Relaxed structures: amorphous Ti71La18Nb11 oxide

A learned potential made each cell by melting and quenching, and DFT then relaxed it at 0 K.

A cell of the glass, with its volume free (La6Nb4O67Ti24), relaxed in r2SCAN+rVV10:
101
Lattice="10.7684 0 0 0 10.7684 0 0 0 10.7684" pbc="T T T"
O 1.813 2.505 0.073
O 7.052 3.936 0.118
O 4.664 2.907 0.207
O 10.57 4.753 0.188
O 7.796 6.615 0.243
La 9.314 2.692 0.346
O 2.655 5.339 0.377
O 0.583 9.452 0.636
Ti 3.485 1.753 1.203
Ti 1.327 3.955 1.299
O 10.241 6.95 1.509
O 4.879 6.28 1.611
O 2.628 0.071 1.663
La 6.526 7.933 1.804
O 2.418 8.025 1.819
Ti 3.153 6.273 1.945
O 8.068 2.509 2.248
O 0.02 3.199 2.227
La 5.857 3.799 2.219
Ti 0.259 8.392 2.246
O 2.914 3.121 2.281
O 4.958 1.391 2.365
O 4.78 9.44 2.606
O 9.564 9.357 2.597
O 1.599 5.225 2.733
Ti 2.942 9.499 2.974
O 7.104 9.839 3.372
O 7.346 5.041 3.496
O 3.904 5.27 3.609
La 9.985 5.268 3.583
O 8.314 7.395 3.623
Nb 5.483 0.069 3.727
O 1.249 9.691 3.685
Ti 8.466 1.986 3.913
O 0.343 7.351 3.946
O 5.674 7.296 4.06
Ti 8.636 9.141 4.158
O 6.662 1.623 4.277
Ti 2.45 4.181 4.316
O 3.613 0.014 4.389
O 2.998 7.866 4.363
O 9.136 0.344 4.511
O 2.262 2.423 4.784
O 9.289 3.232 4.827
Ti 7.218 6.277 4.781
Ti 4.339 6.606 4.989
Ti 1.292 8.39 5.094
O 1.047 4.853 5.265
O 10.144 9.109 5.633
O 5.807 10.468 5.724
O 8.688 5.832 5.799
O 5.787 5.661 5.93
O 7.52 8.473 5.889
Nb 2.627 0.988 5.957
O 4.492 2.186 6.039
O 3.426 4.824 5.982
O 0.643 0.99 6.098
O 6.706 3.292 6.108
Ti 9.909 0.129 6.221
Ti 6.181 1.483 6.247
O 4.513 7.806 6.537
O 2.304 9.738 6.451
O 1.477 7.4 6.687
O 8.323 1.169 6.824
Ti 5.174 4.065 6.761
Ti 1.648 5.45 7.077
Ti 6.077 8.74 7.052
La 8.975 3.817 7.202
La 9.363 7.495 7.367
O 10.749 5.474 7.534
O 2.656 1.49 7.717
Ti 3.056 8.465 7.672
O 9.63 10.173 8.048
O 6.051 1.488 8.088
O 4.548 9.59 8.093
O 6.657 4.438 8.243
O 6.838 7.356 8.158
O 3.013 6.417 8.273
O 4.456 3.644 8.505
O 2.007 4.115 8.493
O 6.953 9.873 8.451
Nb 8.017 0.625 8.711
O 10.598 2.481 8.653
Ti 1.528 2.352 8.969
O 8.79 5.634 8.994
O 8.083 2.52 9.095
Ti 3.493 5.134 9.442
Ti 6.899 5.991 9.359
O 2.519 8.727 9.437
O 1.076 0.21 9.527
Nb 6.049 2.935 9.604
O 10.032 7.969 9.65
Ti 5.34 10.378 9.685
O 5.128 5.792 9.863
Ti 10.373 9.851 9.855
O 3.737 0.468 10.278
O 6.543 1.008 10.314
O 9.084 0.25 10.38
Ti 9.6 6.35 10.567
Ti 2.278 10.071 10.599
O 5.587 9.071 10.746

A cell of the glass, with its volume free (La6Nb4O67Ti24), relaxed in r2SCAN+rVV10:
101
Lattice="10.6485 0 0 0 10.6485 0 0 0 10.6485" pbc="T T T"
O 3.236 5.042 0.023
O 5.538 0.326 0.285
O 2.071 7.742 0.253
Ti 6.328 6.687 0.39
O 8.931 4.239 0.532
O 9.952 1.372 0.644
O 5.087 2.91 0.607
Ti 7.131 10.372 0.618
O 0.685 3.722 0.699
O 6.286 4.885 0.811
O 1.281 10.176 0.812
Ti 10.245 5.57 0.938
O 4.625 6.863 1.004
O 9.184 7.09 0.978
Ti 6.901 3.078 1.352
Ti 4.366 4.597 1.443
O 9.013 9.779 1.58
O 2.893 3.397 1.754
Ti 2.068 8.664 1.836
Ti 10.626 0.121 1.892
O 7.427 1.323 1.938
La 3.908 1.204 2.003
O 3.584 9.523 2.147
Ti 8.36 8.126 2.275
O 6.88 6.85 2.411
O 6.779 9.425 2.4
O 0.604 5.721 2.512
O 1.235 1.459 2.637
Ti 1.079 3.235 2.58
O 7.707 4.15 2.838
O 0.601 9.204 2.921
O 5.448 3.239 2.987
O 4.543 5.523 3.099
O 2.621 7.402 3.225
O 10.032 3.239 3.272
Ti 7.393 0.217 3.524
La 4.975 8.168 3.522
Ti 6.264 5.234 3.608
O 5.614 0.72 3.735
O 9.07 8.023 3.879
Ti 1.598 6.193 4.036
O 9.379 0.123 4.125
O 1.803 4.166 4.104
O 3.481 1.762 4.487
Nb 8.663 3.625 4.515
Ti 10.642 9.098 4.738
O 7.558 1.765 4.764
Nb 5.485 2.413 4.853
O 6.136 6.476 4.966
O 6.914 9.43 4.981
O 0.581 7.295 5.14
O 6.635 4.005 5.151
O 8.988 5.251 5.176
O 1.386 10.247 5.251
O 4.188 9.692 5.456
O 2.63 5.883 5.744
Nb 2.92 0.473 5.819
Ti 2.376 3.802 5.792
O 4.218 3.696 5.879
Ti 9.083 0.714 5.961
O 9.587 2.598 5.957
La 8.171 7.386 6.04
O 9.622 9.383 6.236
O 1.617 2.182 6.312
O 5.325 1.257 6.369
Ti 5.857 9.99 6.385
O 7.694 0.253 6.98
O 0.953 4.434 6.997
O 5.767 8.08 7.04
La 4.868 5.644 7.095
Ti 1.369 6.732 7.1
Ti 0.158 2.842 7.394
O 1.685 8.384 7.374
O 3.105 0.528 7.645
O 10.146 0.781 7.626
O 10.099 6.763 7.601
O 6.35 4.038 8.152
O 8.016 8.399 8.287
O 5.705 10.242 8.282
O 2.797 6.27 8.353
Ti 8.957 10.033 8.401
O 3.442 3.47 8.616
O 9.269 3.506 8.559
La 5.271 1.82 8.942
Ti 5.767 8.544 8.866
O 0.844 2.56 9.179
Ti 9.485 7.242 9.226
La 1.861 9.922 9.168
Ti 7.719 4.268 9.255
O 5.366 6.598 9.303
O 10.234 8.983 9.323
O 3.962 8.661 9.379
O 7.905 6.098 9.507
O 8.074 0.141 9.741
O 0.139 6.027 9.969
Ti 3.451 6.905 9.97
Nb 2.452 3.221 10.122
O 7.407 2.65 10.228
O 3.025 1.484 10.366
Ti 9.9 2.837 10.351
O 6.759 8.5 10.621

A cell of the glass, with its volume free (La6Nb4O67Ti24), relaxed in r2SCAN+rVV10:
101
Lattice="10.8038 0 0 0 10.8038 0 0 0 10.8038" pbc="T T T"
La 2.643 0.797 0.042
O 1.92 4.722 0.034
Ti 6.918 5.808 0.026
Nb 10.201 2.001 0.406
Ti 9.834 7.097 0.479
O 6.179 7.584 0.511
O 4.328 9.99 0.861
O 0.464 0.512 1.031
O 7.131 9.979 1.077
O 8.66 1.485 1.209
O 5.581 5.184 1.233
O 5.082 1.721 1.381
O 8.098 6.527 1.437
O 9.442 8.763 1.443
O 10.512 3.443 1.516
O 0.009 6.167 1.6
Ti 6.072 3.402 1.652
O 2.308 2.662 1.81
Ti 1.485 4.234 1.817
Ti 7.408 8.268 1.859
Ti 5.537 0.007 1.966
La 4.246 7.12 2.018
Ti 10.664 9.93 2.333
O 7.684 3.522 2.525
O 1.644 9.502 2.542
O 2.766 5.354 2.577
O 5.929 8.675 2.962
O 6.958 0.917 3.1
Ti 8.493 1.877 3.186
O 9.82 0.543 3.298
O 5.174 3.646 3.287
La 9.195 5.354 3.29
O 8.095 7.642 3.627
O 0.756 4.589 3.729
O 4.765 0.133 3.794
La 3.381 2.081 3.947
O 10.491 8.939 3.925
O 3.031 7.465 3.972
O 5.728 6.268 4.207
Ti 1.545 8.631 4.252
Ti 2.173 5.741 4.362
O 9.457 3.213 4.451
Ti 6.718 7.95 4.649
O 1.271 2.084 4.672
Ti 5.52 4.593 4.838
Nb 6.201 0.591 5.11
O 3.532 4.576 5.059
O 7.166 9.7 5.115
O 7.949 1.514 5.203
O 1.023 7.016 5.152
Ti 0.333 3.357 5.33
O 9.49 6.27 5.362
O 5.239 2.305 5.558
O 7.259 4.399 5.58
O 1.557 9.82 5.566
La 9.799 10.483 5.553
O 1.413 4.865 6.171
O 3.078 0.896 6.337
Ti 8.501 3.034 6.395
O 10.339 1.939 6.531
O 6.864 7.359 6.538
Ti 10.679 6.235 6.592
O 9.917 4.233 6.845
O 5.127 5.112 6.812
O 5.701 0.208 6.871
Ti 3.216 4.709 7.025
Ti 6.807 5.598 7.3
O 3.508 8.849 7.29
O 9.027 9.221 7.345
Ti 4.503 1.584 7.405
Nb 2.375 10.248 7.373
O 0.414 7.873 7.595
O 0.312 10.643 7.648
O 3.192 3.134 7.658
O 8.3 1.717 7.776
O 8.871 6.365 7.811
O 7.741 4.087 8.009
Ti 7.993 8.059 8.083
O 2.977 6.063 8.289
Ti 10.252 1.407 8.36
O 5.581 2.649 8.467
O 3.736 0.396 8.724
O 0.382 5.398 8.674
Ti 9.503 4.773 8.795
Ti 10.761 9.028 8.836
O 6.478 6.29 9.035
O 6.789 9.233 8.994
Ti 7.169 2.568 9.216
O 1.796 9.694 9.29
La 4.552 8.712 9.383
O 0.788 1.83 9.571
O 9.412 2.961 9.604
O 9.553 0.15 9.675
O 9.036 8.376 9.72
Nb 1.88 6.232 9.803
O 6.94 0.909 9.962
O 0.538 7.618 10.227
Ti 7.872 10.232 10.151
O 8.905 5.644 10.288
O 6.922 3.762 10.676
O 3.213 7.257 10.684

A cell of the glass, with its volume free (La7Nb3O66Ti24), relaxed in r2SCAN+rVV10:
100
Lattice="10.6635 0 0 0 10.6635 0 0 0 10.6635" pbc="T T T"
Ti 2.556 5.398 0.037
O 4.712 8.245 0.037
O 2.044 7.361 0.18
O 4.536 3.742 0.34
Ti 8.034 5.109 0.333
O 1.669 3.857 0.385
O 0.144 9.408 0.393
O 2.835 9.702 0.49
O 4.885 0.574 0.651
Ti 3.823 2.089 0.752
O 7.183 3.462 0.846
O 9.615 4.08 0.881
O 6.308 6.118 0.895
O 8.785 6.576 1.142
Nb 8.7 2.288 1.349
O 0.057 1.708 1.549
O 3.783 5.708 1.509
Nb 1.429 8.735 1.64
Ti 4.469 9.532 1.565
O 6.297 9.33 1.758
O 7.839 0.721 1.877
Ti 7.234 7.659 1.851
Ti 5.518 4.545 1.994
O 2.895 1.826 2.313
O 5.254 2.756 2.433
O 3.276 8.221 2.59
O 1.497 10.214 2.739
O 0.466 7.618 2.791
O 7.214 4.979 2.916
Nb 1.105 1.449 3.047
O 8.564 8.339 3.032
Ti 3.456 6.34 3.245
O 6.051 7.403 3.315
O 4.264 10.361 3.297
O 8.747 2.707 3.352
O 2.044 5.365 3.616
Ti 4.671 1.554 3.667
O 4.839 5.136 3.74
O 10.036 5.321 3.662
Ti 8.5 4.285 4.144
Ti 9.756 7.367 4.113
La 8.109 10.492 4.066
O 10.384 0.65 4.206
O 1.199 2.956 4.232
O 6.216 1.144 4.512
Ti 6.366 6.124 4.538
Ti 3.351 9.151 4.577
O 2.25 0.736 4.842
Ti 0.774 4.771 4.794
O 8.249 6.481 4.939
O 3.465 7.312 4.877
O 4.089 2.659 4.963
O 9.885 8.881 5.288
O 7.051 4.279 5.382
O 0.595 6.524 5.617
O 1.745 9.111 5.55
Ti 0.635 0.04 5.715
O 9.784 3.909 5.816
Ti 2.434 2.421 5.886
O 4.566 9.419 5.867
O 5.788 6.781 6.138
O 2.027 4.188 6.269
O 7.327 9.425 6.276
O 9.092 0.755 6.525
La 6.086 2.287 6.547
O 0.889 1.606 6.745
Ti 0.717 7.973 6.762
La 3.533 5.979 6.893
Ti 9.648 2.521 7.069
Ti 5.785 8.774 7.114
O 3.603 1.614 7.202
Ti 8.959 9.472 7.239
La 7.945 5.597 7.268
O 5.057 4.227 7.376
O 0.271 9.819 7.448
O 8.06 3.082 7.647
O 9.642 7.617 7.553
O 1.9 7.597 8.065
O 7.005 7.681 8.23
O 5.567 10.294 8.305
O 4.534 7.734 8.379
Ti 4.03 0.779 8.687
O 10.609 2.869 8.712
O 2.798 10.018 8.687
O 8.881 9.807 8.969
O 5.457 2.178 9.06
Ti 5.172 4.035 9.176
O 3.654 5.286 9.253
O 6.537 5.29 9.341
O 9.064 5.283 9.445
La 0.543 0.585 9.535
O 0.901 5.664 9.591
Ti 3.119 8.44 9.565
Ti 6.019 7.209 9.747
O 2.829 1.66 9.935
La 9.905 7.556 9.919
Ti 0.072 4.154 10.034
O 8.931 1.504 10.319
La 7.084 10.629 10.349
O 7.377 8.182 10.577

A cell of the glass, with its volume free (La6Nb4O67Ti24), relaxed in r2SCAN+rVV10:
101
Lattice="10.6774 0 0 0 10.6774 0 0 0 10.6774" pbc="T T T"
Ti 8.026 4.313 0.023
Ti 5.904 6.519 0.203
O 9.83 8.374 0.289
O 4.033 5.708 0.402
Nb 4.941 10.12 0.497
La 4.185 3.169 0.891
O 9.659 3.842 1.02
O 1.899 7.512 1.04
O 7.338 7.786 0.973
O 6.731 4.911 1.067
O 5.502 1.166 1.304
O 1.47 4.417 1.343
O 3.252 9.917 1.257
O 0.793 10.142 1.535
O 2.457 1.698 1.727
Nb 0.277 8.227 1.69
O 8.221 10.538 1.857
La 9.957 1.384 2.05
O 5.412 6.784 2.179
O 10.345 6.506 2.335
O 5.767 9.616 2.336
Ti 10.653 4.69 2.429
Ti 2.376 0.217 2.607
Ti 6.844 0.585 2.658
Ti 6.605 7.993 2.676
O 7.704 2.311 2.782
La 3.188 6.207 2.791
O 4.366 4.032 3.015
O 0.25 3.05 3.487
O 10.382 8.72 3.59
O 8.976 4.694 3.685
O 2.611 8.491 3.681
O 0.956 0.541 3.873
O 1.198 5.313 4.026
O 7.688 7.34 3.999
O 3.567 0.312 4.111
Ti 7.734 3.514 4.176
O 7.045 0.059 4.428
O 5.303 8.074 4.459
O 6.405 4.799 4.724
Ti 4.664 3.769 4.756
O 2.877 2.893 4.946
Ti 1.113 3.685 4.926
Nb 3.846 9.202 4.866
Ti 0.204 9.869 4.901
O 5.776 2.306 4.983
La 9.811 6.612 5.021
O 3.871 5.581 5.054
Ti 6.425 6.578 5.301
O 8.536 2.633 5.529
O 9.509 10.653 5.701
Ti 2.312 1.264 5.757
O 1.975 10.003 5.913
Ti 6.43 0.721 5.976
O 0.774 2.049 6.109
O 10.576 4.422 6.166
O 4.967 10.367 6.231
O 7.856 6.582 6.417
O 10.575 8.549 6.376
O 3.445 8.205 6.529
Ti 3.587 6.101 6.82
O 5.427 6.799 6.798
O 1.669 6.724 6.886
O 4.861 4.045 6.982
Ti 9.456 3.055 7.078
O 2.433 4.453 7.285
Ti 1.651 8.596 7.306
O 7.409 10.275 7.334
O 3.101 1.523 7.398
Nb 9.441 9.949 7.546
O 6.555 1.873 7.659
O 8.116 4.192 7.673
O 9.949 6.284 7.704
O 9.206 1.409 7.897
Ti 0.723 5.32 7.921
Ti 6.235 3.685 8.145
O 0.602 10.138 8.118
Ti 3.406 3.127 8.167
La 5.213 8.816 8.17
Ti 8.164 6.26 8.36
O 8.85 8.298 8.425
O 3.906 6.453 8.629
O 10.635 3.724 8.684
Ti 7.614 1.01 9.019
O 2.348 8.505 9.02
O 4.897 3.108 9.311
O 6.564 5.157 9.304
O 6.874 7.478 9.315
O 9.015 10.435 9.549
O 4.151 0.096 9.611
O 1.461 5.686 9.617
O 2.411 2.925 9.758
La 1.803 0.216 9.989
O 7.623 2.556 9.992
O 8.919 5.714 9.971
O 6.677 10.127 9.977
Ti 2.842 6.823 10.066
Ti 8.153 8.797 10.143
Ti 0.714 3.561 10.408
O 4.783 8.174 10.583
O 0.247 1.861 10.664

A cell of the glass, with its volume free (La6Nb4O67Ti24), relaxed in r2SCAN+rVV10:
101
Lattice="10.6991 0 0 0 10.6991 0 0 0 10.6991" pbc="T T T"
O 3.509 8.609 0.02
O 2.824 2.824 0.083
O 8.118 4.925 0.13
O 6.707 9.682 0.117
O 1.287 10.321 0.116
Ti 7.077 7.924 0.354
Ti 4.117 6.779 0.466
O 10.621 1.969 0.693
O 0.523 4.534 0.67
O 8.929 8.222 0.743
O 1.078 7.625 0.78
Ti 4.136 3.82 1.187
O 4.444 0.346 1.429
O 7.765 2.917 1.539
O 4.91 5.454 1.595
O 5.551 7.98 1.689
O 8.696 0.348 1.8
La 2.054 1.234 1.779
Nb 4.166 9.273 1.839
Ti 9.372 1.959 2.032
Ti 8.248 4.866 2.022
O 9.808 6.027 2.045
O 7.45 6.673 1.966
O 3.238 7.42 2.223
O 2.478 4.001 2.351
Ti 1.466 7.922 2.48
O 4.769 2.869 2.556
Nb 0.714 4.763 2.615
O 2.333 9.71 2.71
Ti 8.929 7.746 2.793
La 6.285 1.07 2.995
O 9.661 3.765 2.966
Ti 5.839 6.159 3.149
O 10.485 8.907 3.108
O 8.01 9.233 3.282
O 0.093 1.261 3.371
O 6.988 4.783 3.417
O 1.229 6.316 3.47
O 4.747 9.589 3.648
Ti 9.386 10.378 3.799
O 3.094 1.201 4.035
O 8.564 1.64 4.015
O 4.259 5.7 4.182
O 0.929 3.687 4.324
O 6.313 7.485 4.26
O 9.059 6.887 4.495
Ti 2.832 10.195 4.63
Ti 10.115 2.675 4.689
La 3.369 3.462 4.695
O 2.228 8.23 4.996
O 6.624 10.636 5.065
Ti 5.748 8.905 5.209
Ti 3.342 6.783 5.362
O 9.291 10.028 5.563
O 1.421 10.614 5.748
O 5.506 3.577 5.827
O 9.041 4.105 5.845
O 4.147 10.006 5.947
Ti 8.66 5.975 5.986
O 4.689 7.605 6.227
O 0.045 2.319 6.437
O 2.713 5.436 6.398
O 7.008 8.651 6.64
Ti 7.631 10.553 6.662
O 6.951 5.935 6.845
La 0.366 8.597 6.785
O 8.277 1.606 6.869
O 3.187 1.464 7.243
O 9.755 6.566 7.212
Ti 1.143 0.985 7.299
Ti 9.045 3.024 7.421
Nb 5.776 4.381 7.396
O 5.971 0.507 7.5
Ti 4.075 10.526 7.687
O 10.544 0.051 7.954
O 4.821 5.984 8.073
Nb 6.101 7.504 8.117
O 4.104 3.715 8.219
O 2.38 9.86 8.246
O 7.278 3.662 8.329
Ti 2.767 5.612 8.398
O 2.164 7.233 8.477
O 5.168 9.07 8.53
O 7.948 10.128 8.501
O 1.212 4.665 8.829
O 1.516 1.926 8.959
Ti 3.431 2.244 9.051
O 9.712 3.16 9.144
O 7.713 7.477 9.187
O 0.071 8.514 9.209
Ti 6.427 0.124 9.331
O 4.485 0.827 9.433
Ti 1.819 8.937 9.835
O 7.464 1.467 10.037
Ti 0.674 3.304 9.954
La 10.046 6.456 10.069
O 5.621 7.004 10.118
La 9.567 10.372 10.24
Ti 7.257 3.283 10.348
O 3.275 5.482 10.312
O 5.516 3.415 10.58
